Relaxed structures from a DFT study of these cases:
- an O vacancy with added NH near the interface of amorphous Al2O3 on amorphous In3GaZn2O8
- an O vacancy near the interface of amorphous Al2O3 on amorphous In3GaZn2O8

They can include metastable forms and reference structures, such as a clean host or a free molecule. Learned potentials proposed many of the starting structures, and made any amorphous part.

A periodic cell (Al52Ga10HIn30NO157Zn20, charge +4), relaxed in r2SCAN:
271
Lattice="11 0 0 0 11 0 0 0 26.1985" pbc="T T T"
O 0.335 10.04 0.229
O 7.545 9.454 0.281
In 8.238 3.516 0.382
O 5.458 7.098 0.412
In 2.542 3.712 0.602
Zn 3.628 0.297 0.742
Zn 6.937 0.226 0.795
O 9.163 5.2 1.003
Ga 5.704 5.251 0.986
O 6.02 3.223 1.132
In 3.451 7.419 1.119
In 9.413 9.114 1.079
O 1.321 7.713 1.193
O 3.835 5.187 1.394
In 0.047 6.033 1.402
Zn 0.047 2.432 1.612
O 9.187 2.232 1.696
O 3.273 9.649 1.731
O 3.303 2.018 1.88
Zn 1.338 9.701 1.959
O 1.021 3.978 2.285
O 5.838 0.099 2.429
O 9.411 7.498 2.416
O 0.849 0.781 2.536
O 8.834 10.527 2.573
In 5.334 2.121 2.743
O 6.457 5.677 2.724
Zn 8.393 5.759 2.694
O 3.979 7.238 3.174
Ga 2.327 1.524 3.413
Zn 4.114 5.167 3.37
Ga 10.312 0.123 3.475
Zn 8.865 2.741 3.501
In 4.284 9.467 3.541
O 0.53 6.521 3.646
O 0.205 9.447 3.62
O 7.154 1.973 3.917
O 9.38 4.527 4.009
Ga 10.159 7.753 4.112
In 7.25 10.698 4.113
O 4.665 3.494 4.195
Zn 2.299 7.112 4.231
O 3.514 0.362 4.261
In 0.58 4.446 4.305
O 6.112 8.946 4.292
O 10.033 1.514 4.614
In 6.325 6.891 4.565
O 1.72 2.538 4.841
O 2.618 5.284 4.792
O 8.478 7.129 5.012
O 2.942 8.693 5.184
Zn 1.178 9.482 5.307
In 6.321 2.879 5.59
O 8.78 10.178 5.582
O 6.767 4.989 5.706
O 10.801 8.132 5.915
Zn 4.294 0.482 5.997
O 6.325 0.539 5.99
In 3.13 3.764 5.979
In 8.89 5.056 6.027
O 0.029 4.797 6.346
In 9.083 1.064 6.439
Zn 1.137 1.514 6.438
O 5.168 6.953 6.363
O 4.517 2.365 6.6
O 8.139 2.992 6.767
In 8.796 8.425 6.791
O 1.366 10.61 6.813
Zn 0.343 6.562 7.016
In 3.815 8.262 7.083
Zn 5.794 5.441 7.352
O 10.643 1.636 7.617
O 2.062 2.881 7.638
O 4.275 10.319 7.629
O 9.302 6.483 7.651
O 1.748 7.754 7.848
O 7.134 8.828 8.014
In 6.365 10.819 7.992
Ga 0.877 9.463 8.123
O 4.157 4.688 8.231
O 8.238 0.646 8.379
In 3.94 2.576 8.6
In 7.738 2.818 8.847
O 10.117 9.284 8.774
In 0.317 3.059 8.902
O 5.846 1.784 9.035
O 6.805 4.833 8.996
Zn 8.624 5.641 9.239
O 4.259 8.023 9.289
O 9.48 3.901 9.657
Zn 2.32 7.497 9.768
In 6.511 8.147 9.841
O 1.731 9.68 9.784
In 3.816 10.166 9.773
O 3.057 1.18 9.929
In 9.278 0.122 10.062
In 4.835 5.184 10.128
Ga 10.079 8.154 10.289
O 5.923 10.184 10.255
O 1.716 3.801 10.368
O 8.468 7.239 10.426
O 10.776 1.492 10.46
O 0.482 7.003 10.451
Zn 1.246 0.294 10.698
O 7.968 1.724 10.868
Zn 6.025 1.824 11.006
O 4.526 3.258 10.999
Ga 2.706 2.536 11.249
O 3.136 6.218 11.209
O 5.988 6.551 11.192
O 9.878 9.589 11.515
In 1.171 5.442 11.602
In 9.374 2.937 11.77
O 3.631 9.569 11.946
Zn 7.868 6.398 12.181
In 4.481 7.598 12.228
O 1.974 1.202 12.292
Zn 5.537 10.375 12.282
O 10.867 4.13 12.479
O 7.968 4.495 12.577
O 5.499 1.2 12.781
O 6.184 8.7 12.789
N 3.813 3.228 12.923
H 4.417 2.358 12.98
Ga 9.929 8.958 13.299
O 10.016 1.56 13.42
O 8.64 7.621 13.508
O 4.316 4.128 13.619
O 0.667 8.323 13.611
Ga 0.831 1.413 13.703
In 2.465 9.504 13.667
O 1.239 5.649 13.95
O 3.489 7.5 14.013
Al 0.137 4.251 14.215
Zn 3.197 5.596 14.246
Al 7.972 4.24 14.31
Ga 6.203 1.398 14.464
O 7.649 2.526 14.591
In 7.125 8.716 14.632
O 1.306 10.926 14.636
O 1.187 2.93 14.668
O 9.441 9.923 14.826
Al 0.818 7.118 14.919
O 9.6 4.695 14.963
O 6.577 10.689 15.045
In 9.214 1.1 15.334
O 7.268 5.588 15.284
O 3.112 9.394 15.685
O 10.306 7.313 15.773
O 5.68 7.696 15.94
O 4.08 5.821 15.987
Al 8.909 6.219 15.982
Al 3.719 7.703 16.008
O 5.322 1.604 16.087
O 1.984 6.898 16.177
Al 9.833 8.985 16.332
O 3.022 3.583 16.433
Al 5.807 5.832 16.385
Al 1.891 10.529 16.352
Al 1.365 2.707 16.522
O 10.52 2.192 16.6
O 8.177 8.22 16.585
Al 2.41 5.227 16.838
Al 6.295 0.244 16.88
O 2.106 1.162 16.902
O 0.689 4.414 16.922
O 8.144 0.317 16.964
Al 4.543 2.913 17.035
O 0.345 9.713 16.973
O 5.807 4.168 17.171
Al 9.938 3.732 17.358
O 8.957 5.271 17.466
Al 6.586 8.212 17.523
O 5.565 9.768 17.48
O 8.222 2.969 17.663
O 6.651 6.371 17.944
O 3.873 7.756 17.923
Al 7.359 4.474 18.042
O 2.633 10.245 18.195
Al 8.096 1.398 18.373
Al 4.134 9.406 18.437
O 4.128 2.129 18.533
O 2.571 5.362 18.572
O 6.419 0.966 18.676
Al 0.894 9.62 18.73
Al 2.551 1.161 18.768
O 1.446 2.638 18.814
Al 2.821 6.994 19.148
O 10.241 3.545 19.17
Al 1.179 4.403 19.248
O 1.406 8.014 19.271
O 6.855 8.464 19.269
O 10.203 9.108 19.293
O 0.829 0.261 19.542
O 9.347 0.961 19.504
O 0.083 5.774 19.5
Al 10.918 1.907 19.567
Al 7.245 6.747 19.711
O 7.569 4.712 19.814
Al 5.117 1.537 19.914
Al 9.475 5.049 19.997
Al 10.69 7.453 19.963
O 8.952 6.808 20.065
O 4.538 9.374 20.161
Al 9.465 10.349 20.276
O 3.405 0.814 20.426
Al 6.323 9.694 20.485
O 3.53 6.739 20.744
O 5.95 2.824 20.947
O 6.015 6.312 20.915
O 1.853 4.298 20.985
O 7.977 10.051 21.048
O 5.811 0.36 21.176
O 0.428 1.925 21.296
Al 6.201 4.57 21.302
Al 0.909 0.209 21.473
O 1.961 9.795 21.506
Al 3.689 10.323 21.47
O 9.873 4.623 21.665
O 0.132 7.421 21.687
Al 2.948 5.445 21.768
Al 4.937 7.445 21.809
O 10.362 10.44 21.765
O 6.194 8.729 22.07
Al 6.58 1.647 22.236
Al 1.354 3.076 22.155
O 4.384 4.522 22.283
Al 1.668 8.157 22.426
Al 0.111 5.757 22.582
O 3.568 8.443 22.627
O 8.208 2.284 22.691
Al 7.621 9.549 22.702
O 7.205 4.818 22.822
O 1.893 6.319 22.877
O 2.739 2.354 23.012
Al 8.843 4.08 23.003
O 4.039 10.944 23.201
O 1.001 0.392 23.422
O 0.656 4.056 23.383
O 7.082 0.068 23.549
Al 4.153 3.273 23.492
O 9.013 8.884 23.538
Al 10.465 10.008 23.458
O 5.092 6.703 23.59
O 5.591 2.253 23.657
Al 2.652 0.784 23.843
O 9.793 5.847 23.812
O 0.742 8.807 23.903
Al 6.506 5.793 24.139
Al 4.103 8.042 24.25
Al 8.549 1.483 24.263
Al 5.439 10.883 24.311
Al 9.226 7.345 24.459
O 9.846 0.321 24.61
O 9.352 3.326 24.635
O 7.502 7.116 24.822
O 5.36 9.176 24.848
Al 0.065 3.836 24.995
O 4.001 3.343 25.271
Al 0.546 0.584 25.381
O 2.789 7.99 25.374
O 2.364 0.506 25.52
O 6.451 4.618 25.471
O 7.448 1.785 25.645
Al 5.686 2.584 25.567
Al 0.992 8.379 25.649
O 5.194 0.77 25.843
O 10.247 7.715 25.847
Al 6.522 8.232 25.811
O 0.544 2.323 25.877
O 0.985 4.96 25.994

A periodic cell (Al52Ga10HIn30NO157Zn20, charge +4), relaxed in r2SCAN:
271
Lattice="11 0 0 0 11 0 0 0 26.1985" pbc="T T T"
O 0.326 10.045 0.228
O 7.538 9.453 0.288
In 8.236 3.51 0.382
O 5.451 7.102 0.409
In 2.54 3.714 0.602
Zn 3.621 0.299 0.737
Zn 6.918 0.226 0.781
O 9.162 5.197 0.995
Ga 5.704 5.256 0.979
O 6.023 3.227 1.129
In 3.442 7.416 1.11
In 9.407 9.111 1.085
O 1.315 7.719 1.188
O 3.837 5.186 1.393
In 0.043 6.04 1.396
Zn 0.046 2.426 1.607
O 9.187 2.225 1.694
O 3.276 9.648 1.722
O 3.312 2.015 1.881
Zn 1.343 9.7 1.952
O 1.028 3.968 2.275
O 5.84 0.094 2.43
O 9.418 7.493 2.425
O 0.854 0.777 2.528
O 8.848 10.517 2.587
In 5.346 2.12 2.739
O 6.463 5.678 2.718
Zn 8.402 5.747 2.692
O 3.977 7.24 3.159
Ga 2.333 1.513 3.408
Zn 4.138 5.171 3.368
Ga 10.329 0.115 3.477
Zn 8.878 2.732 3.502
In 4.301 9.455 3.526
O 0.547 6.522 3.64
O 0.224 9.443 3.626
O 7.168 1.962 3.911
O 9.393 4.52 3.998
Ga 10.179 7.75 4.119
In 7.264 10.686 4.111
O 4.684 3.492 4.193
Zn 2.314 7.108 4.232
O 3.495 0.331 4.258
In 0.599 4.446 4.288
O 6.13 8.93 4.275
O 10.053 1.505 4.617
In 6.365 6.883 4.564
O 1.731 2.53 4.837
O 2.642 5.28 4.789
O 8.509 7.126 5.029
O 2.975 8.678 5.194
Zn 1.217 9.482 5.301
In 6.337 2.856 5.59
O 8.785 10.164 5.603
O 6.805 4.966 5.685
O 10.837 8.131 5.925
Zn 4.286 0.448 5.987
O 6.314 0.511 5.96
In 3.146 3.747 5.964
In 8.924 5.036 6.027
O 0.059 4.796 6.312
In 9.122 1.052 6.446
Zn 1.137 1.519 6.438
O 5.211 6.931 6.361
O 4.519 2.334 6.576
O 8.155 2.968 6.766
In 8.834 8.41 6.816
O 1.385 10.609 6.811
Zn 0.378 6.546 7.005
In 3.859 8.235 7.084
Zn 5.854 5.42 7.335
O 10.665 1.64 7.643
O 2.086 2.86 7.648
O 4.301 10.291 7.632
O 9.345 6.46 7.655
O 1.796 7.726 7.849
In 6.394 10.795 7.949
O 7.175 8.816 8.058
Ga 0.921 9.434 8.107
O 4.215 4.641 8.226
O 8.267 0.608 8.365
In 3.961 2.538 8.576
O 10.173 9.237 8.784
In 7.777 2.798 8.853
O 5.883 1.769 8.982
In 0.398 2.977 8.999
O 6.867 4.83 8.978
Zn 8.692 5.618 9.253
O 4.327 7.996 9.296
O 9.53 3.861 9.675
Zn 2.358 7.455 9.768
O 1.781 9.656 9.766
In 3.869 10.105 9.784
In 6.582 8.187 9.919
In 9.336 0.08 10.031
O 3.236 1.139 9.991
In 4.92 5.214 10.074
Ga 10.162 8.102 10.31
O 5.956 10.237 10.304
O 1.885 3.639 10.433
O 8.528 7.219 10.441
O 10.836 1.427 10.479
O 0.548 6.925 10.474
Zn 1.269 0.201 10.751
O 8.022 1.66 10.84
Zn 6.09 1.473 10.917
O 4.748 3.284 11.077
O 3.203 6.184 11.173
O 6.033 6.552 11.211
Ga 2.9 2.36 11.368
O 9.945 9.561 11.508
In 1.287 5.33 11.614
In 9.354 2.924 11.783
H 4.967 3.451 12.027
O 3.615 9.51 11.956
Zn 7.906 6.386 12.193
O 1.989 1.054 12.341
In 4.49 7.556 12.258
Zn 5.442 10.356 12.436
O 10.859 4.126 12.456
O 7.949 4.481 12.568
O 5.361 1.214 12.716
O 6.182 8.691 12.794
O 2.905 3.6 12.919
Ga 9.933 8.955 13.301
O 9.978 1.532 13.4
N 3.941 4.064 13.411
O 8.634 7.627 13.511
O 0.665 8.329 13.622
Ga 0.792 1.377 13.702
In 2.442 9.525 13.679
O 1.241 5.648 13.974
O 3.491 7.518 14.047
Al 0.128 4.265 14.191
Al 7.942 4.237 14.302
Zn 3.292 5.625 14.317
Ga 6.071 1.457 14.391
O 7.575 2.53 14.556
In 7.134 8.755 14.642
O 1.095 2.894 14.682
O 1.244 10.906 14.668
O 9.404 9.923 14.818
O 9.578 4.692 14.938
Al 0.811 7.11 14.915
O 6.504 10.735 14.983
In 9.151 1.12 15.313
O 7.247 5.593 15.275
O 3.099 9.422 15.696
O 10.287 7.312 15.765
O 5.676 7.722 15.944
Al 8.906 6.199 15.956
Al 3.704 7.735 16.04
O 5.265 1.639 16.061
O 4.07 5.864 16.077
O 1.963 6.921 16.194
Al 9.822 8.986 16.326
O 2.989 3.606 16.397
Al 5.804 5.863 16.405
Al 1.861 10.539 16.367
Al 1.321 2.709 16.517
O 10.473 2.184 16.613
O 8.162 8.262 16.593
Al 6.243 0.278 16.834
Al 2.371 5.246 16.845
O 8.084 0.334 16.932
O 2.08 1.177 16.908
O 0.66 4.413 16.939
Al 4.51 2.943 17.03
O 0.322 9.714 16.988
O 5.789 4.187 17.172
Al 9.908 3.728 17.371
O 8.934 5.271 17.451
Al 6.575 8.247 17.522
O 5.54 9.799 17.469
O 8.193 2.975 17.665
O 3.856 7.788 17.942
Al 7.34 4.483 18.045
O 6.645 6.396 17.951
O 2.608 10.263 18.206
Al 8.059 1.397 18.356
Al 4.119 9.438 18.444
O 4.092 2.167 18.533
O 2.546 5.373 18.578
O 6.375 0.995 18.653
Al 0.871 9.627 18.743
Al 2.526 1.181 18.77
O 1.414 2.646 18.824
O 10.207 3.552 19.18
Al 2.804 7.007 19.152
Al 1.154 4.412 19.251
O 1.387 8.022 19.282
O 6.835 8.49 19.27
O 10.184 9.114 19.307
O 9.313 0.961 19.49
O 0.057 5.782 19.502
O 0.799 0.27 19.552
Al 10.884 1.913 19.571
Al 7.228 6.771 19.709
O 7.551 4.724 19.816
Al 5.096 1.56 19.903
Al 9.451 5.059 20.007
Al 10.671 7.46 19.97
O 8.931 6.819 20.073
O 4.522 9.393 20.168
Al 9.445 10.358 20.278
O 3.391 0.828 20.42
Al 6.306 9.714 20.492
O 3.514 6.749 20.747
O 5.93 2.845 20.942
O 6.001 6.331 20.914
O 1.834 4.31 20.987
O 7.961 10.057 21.053
O 5.806 0.385 21.165
O 0.401 1.937 21.301
Al 6.191 4.588 21.297
Al 0.884 0.221 21.479
O 1.939 9.809 21.507
Al 3.664 10.336 21.468
O 9.859 4.632 21.67
O 0.114 7.427 21.693
Al 2.932 5.455 21.769
Al 4.919 7.459 21.808
O 10.338 10.454 21.773
O 6.173 8.745 22.075
Al 6.566 1.668 22.224
Al 1.337 3.084 22.153
O 4.369 4.535 22.286
Al 1.652 8.165 22.426
Al 0.098 5.764 22.586
O 3.55 8.456 22.626
O 8.194 2.295 22.688
Al 7.607 9.554 22.705
O 7.192 4.829 22.819
O 1.879 6.329 22.879
O 2.725 2.363 23.007
Al 8.829 4.088 23.008
O 4.027 10.956 23.195
O 0.988 0.403 23.424
O 0.646 4.065 23.385
Al 4.14 3.281 23.488
O 8.997 8.886 23.541
Al 10.446 10.011 23.461
O 7.075 0.076 23.551
O 5.079 6.717 23.588
O 5.58 2.26 23.652
Al 2.64 0.794 23.841
O 9.781 5.85 23.819
O 0.728 8.817 23.903
Al 6.49 5.801 24.135
Al 4.091 8.055 24.246
Al 8.532 1.481 24.255
Al 5.428 10.895 24.303
Al 9.213 7.348 24.462
O 9.832 0.324 24.612
O 9.342 3.329 24.634
O 7.489 7.12 24.822
O 5.349 9.188 24.848
Al 0.055 3.842 24.996
O 3.991 3.346 25.268
Al 0.535 0.588 25.377
O 2.778 7.998 25.37
O 2.355 0.51 25.518
O 6.437 4.62 25.463
O 7.438 1.788 25.641
Al 5.68 2.595 25.562
Al 0.982 8.387 25.646
O 5.185 0.778 25.839
O 10.237 7.718 25.848
Al 6.511 8.239 25.809
O 0.536 2.327 25.872
O 0.981 4.964 25.994

A periodic cell (Al52Ga10HIn30NO157Zn20, charge +3, net moment 1 μB), relaxed in r2SCAN:
271
Lattice="11 0 0 0 11 0 0 0 26.1985" pbc="T T T"
O 0.31 10.07 0.246
O 7.518 9.461 0.327
In 8.238 3.515 0.383
O 5.443 7.109 0.417
In 2.528 3.739 0.638
Zn 6.877 0.232 0.804
Zn 3.578 0.345 0.773
O 9.182 5.195 0.999
Ga 5.7 5.272 0.996
O 6.009 3.248 1.149
In 3.44 7.445 1.126
In 9.4 9.127 1.103
O 1.31 7.743 1.185
O 3.835 5.204 1.431
In 0.052 6.057 1.409
Zn 0.038 2.441 1.629
O 9.175 2.243 1.72
O 3.277 9.673 1.745
O 3.314 2.045 1.936
Zn 1.342 9.729 1.959
O 1.038 3.978 2.295
O 9.451 7.495 2.432
O 5.832 0.127 2.467
O 0.869 0.812 2.567
O 8.866 10.525 2.619
O 6.497 5.695 2.71
Zn 8.436 5.739 2.7
In 5.357 2.153 2.777
O 3.99 7.263 3.17
Zn 4.139 5.171 3.406
Ga 10.347 0.13 3.505
Ga 2.343 1.548 3.475
Zn 8.885 2.751 3.531
O 0.25 9.46 3.648
In 4.309 9.483 3.555
O 0.582 6.532 3.652
O 7.183 1.976 3.95
O 9.443 4.532 4.007
Ga 10.213 7.761 4.131
In 7.277 10.711 4.137
O 4.706 3.506 4.244
O 6.165 8.941 4.229
O 3.469 0.33 4.321
In 0.653 4.454 4.317
Zn 2.342 7.121 4.26
In 6.408 6.905 4.535
O 10.077 1.529 4.635
O 2.677 5.296 4.833
O 1.78 2.574 4.919
O 8.547 7.146 5.031
O 3.001 8.68 5.231
Zn 1.252 9.504 5.321
In 6.336 2.85 5.637
O 6.859 4.97 5.639
O 8.798 10.19 5.632
O 10.868 8.15 5.939
O 6.279 0.492 5.964
In 8.963 5.035 6.031
Zn 4.254 0.479 6.064
In 3.182 3.838 6.121
O 0.104 4.811 6.331
O 5.291 6.986 6.341
In 9.191 1.075 6.476
Zn 1.209 1.564 6.525
O 4.533 2.35 6.665
O 8.179 2.97 6.779
In 8.858 8.414 6.825
O 1.411 10.637 6.833
Zn 0.403 6.567 7.026
In 3.898 8.221 7.115
Zn 5.95 5.464 7.286
O 10.712 1.662 7.708
O 9.385 6.461 7.653
O 4.31 10.262 7.678
O 2.145 2.867 7.773
O 1.825 7.744 7.88
In 6.435 10.746 7.929
O 4.198 4.733 8.047
O 7.24 8.779 8.117
Ga 0.983 9.46 8.135
O 8.305 0.59 8.354
In 4.048 2.613 8.718
O 10.24 9.241 8.809
In 7.784 2.791 8.868
O 6.869 4.843 8.926
O 5.943 1.741 9.02
In 0.46 2.987 9.097
Zn 8.69 5.603 9.223
O 4.376 7.917 9.319
O 9.537 3.85 9.688
Zn 2.308 7.53 9.829
O 1.842 9.673 9.809
In 3.935 10.104 9.847
In 4.79 5.521 9.875
In 9.439 0.071 9.986
O 3.301 1.143 10.107
In 6.688 8.243 10.057
O 6.018 10.25 10.171
Ga 10.197 8.082 10.325
O 8.574 7.192 10.428
O 10.889 1.425 10.527
O 0.549 6.885 10.51
O 1.937 3.585 10.56
Zn 1.425 0.321 10.746
O 8.097 1.598 10.839
O 4.619 3.552 10.759
Zn 6.239 1.104 10.882
H 5.455 3.4 11.219
O 3.181 6.292 11.182
O 6.053 6.519 11.19
O 9.938 9.536 11.51
Ga 3.097 2.378 11.559
In 1.371 5.294 11.666
In 9.388 2.908 11.77
O 3.696 9.549 12.049
Zn 7.929 6.322 12.114
In 4.55 7.56 12.289
O 2.026 1.067 12.426
O 5.247 1.333 12.546
O 10.863 4.14 12.463
O 7.958 4.448 12.51
O 6.285 8.722 12.567
Zn 5.392 10.427 12.906
O 3.305 3.498 13.069
Ga 9.927 8.931 13.285
O 9.944 1.558 13.428
O 8.673 7.545 13.458
O 0.649 8.26 13.612
In 2.381 9.495 13.646
Ga 0.775 1.367 13.735
N 4.434 3.839 13.739
O 1.316 5.568 14.014
O 3.505 7.394 14.039
Ga 5.629 2.275 14.119
Al 0.127 4.238 14.194
Al 7.943 4.287 14.249
Zn 3.433 5.433 14.293
O 7.422 2.628 14.507
In 7.14 8.566 14.528
O 6.299 10.486 14.64
O 1.047 2.869 14.736
O 1.157 10.843 14.655
O 9.352 9.889 14.797
O 9.567 4.697 14.906
Al 0.827 7.044 14.906
In 9 1.153 15.257
O 7.232 5.613 15.25
O 3.059 9.384 15.646
O 10.284 7.248 15.749
O 5.128 1.633 15.832
O 5.658 7.683 15.902
Al 8.9 6.141 15.972
Al 3.669 7.685 16.006
O 4.04 5.832 16.118
Al 6.044 0.131 16.247
O 1.935 6.913 16.224
Al 9.814 8.924 16.273
Al 1.81 10.498 16.34
Al 5.783 5.838 16.412
O 2.933 3.578 16.467
O 10.355 2.143 16.607
Al 1.258 2.69 16.564
O 8.152 8.217 16.558
O 7.744 0.407 16.759
O 2.02 1.142 16.879
Al 2.347 5.233 16.855
Al 4.466 2.882 16.988
O 0.598 4.379 17.019
O 0.279 9.668 16.974
O 5.754 4.134 17.148
O 5.486 9.849 17.313
Al 9.801 3.624 17.437
O 8.841 5.156 17.433
Al 6.548 8.274 17.462
O 8.056 2.858 17.81
O 3.861 7.807 17.917
O 6.6 6.393 17.955
Al 7.265 4.412 18.095
O 2.571 10.24 18.162
Al 7.872 1.218 18.362
Al 4.118 9.475 18.378
O 4.189 1.977 18.456
O 2.508 5.384 18.587
Al 2.497 1.131 18.747
Al 0.836 9.597 18.726
O 1.39 2.613 18.785
Al 2.803 7.025 19.129
O 6.436 0.602 19.168
O 10.166 3.508 19.216
Al 1.09 4.404 19.198
O 6.825 8.571 19.199
O 9.313 0.861 19.332
O 1.361 8.003 19.27
O 10.153 9.084 19.31
O 0.795 0.238 19.534
Al 10.849 1.861 19.543
O 10.981 5.762 19.48
Al 7.181 6.852 19.689
O 7.511 4.692 19.845
Al 5.029 1.51 20
Al 9.391 5.046 20.028
Al 10.641 7.441 19.966
O 8.88 6.818 20.068
O 4.52 9.531 20.084
Al 6.311 9.97 20.319
Al 9.429 10.345 20.271
O 3.292 0.902 20.448
O 3.512 6.775 20.724
O 5.986 6.341 20.897
O 5.883 2.835 20.96
O 1.795 4.314 20.958
O 7.923 10.216 21.072
O 0.383 1.92 21.276
Al 6.177 4.597 21.289
O 5.556 0.383 21.43
Al 0.913 0.212 21.455
O 1.99 9.829 21.527
Al 3.739 10.415 21.503
O 9.819 4.637 21.689
Al 2.91 5.467 21.727
O 0.111 7.426 21.678
O 10.361 10.437 21.741
Al 4.932 7.489 21.796
O 6.159 8.785 21.978
Al 1.308 3.086 22.132
Al 6.485 1.691 22.285
O 4.334 4.548 22.28
Al 1.662 8.181 22.414
Al 0.089 5.772 22.591
O 3.562 8.444 22.626
O 8.141 2.277 22.706
Al 7.544 9.583 22.67
O 7.171 4.829 22.821
O 1.875 6.334 22.862
O 2.692 2.379 23.023
Al 8.788 4.049 23.004
O 3.939 10.93 23.319
O 0.942 0.414 23.449
O 0.626 4.066 23.377
Al 10.43 10.026 23.443
Al 4.091 3.321 23.514
O 8.959 8.911 23.498
O 7.045 0.084 23.612
O 5.101 6.73 23.588
O 5.539 2.312 23.699
O 9.812 5.893 23.841
Al 2.581 0.826 23.89
O 0.709 8.821 23.894
Al 6.498 5.81 24.146
Al 4.092 8.054 24.247
Al 8.452 1.423 24.264
Al 5.382 10.89 24.349
Al 9.212 7.39 24.446
O 9.786 0.314 24.618
O 9.305 3.363 24.632
O 7.497 7.127 24.838
O 5.352 9.18 24.861
Al 0.02 3.88 24.993
O 3.958 3.38 25.299
Al 0.474 0.618 25.396
O 2.775 8.018 25.374
O 6.426 4.631 25.477
O 2.294 0.592 25.575
Al 5.652 2.621 25.589
Al 0.971 8.41 25.644
O 7.41 1.797 25.669
O 10.219 7.765 25.846
Al 6.514 8.241 25.822
O 5.154 0.796 25.874
O 0.449 2.355 25.883
O 0.977 4.977 26.001
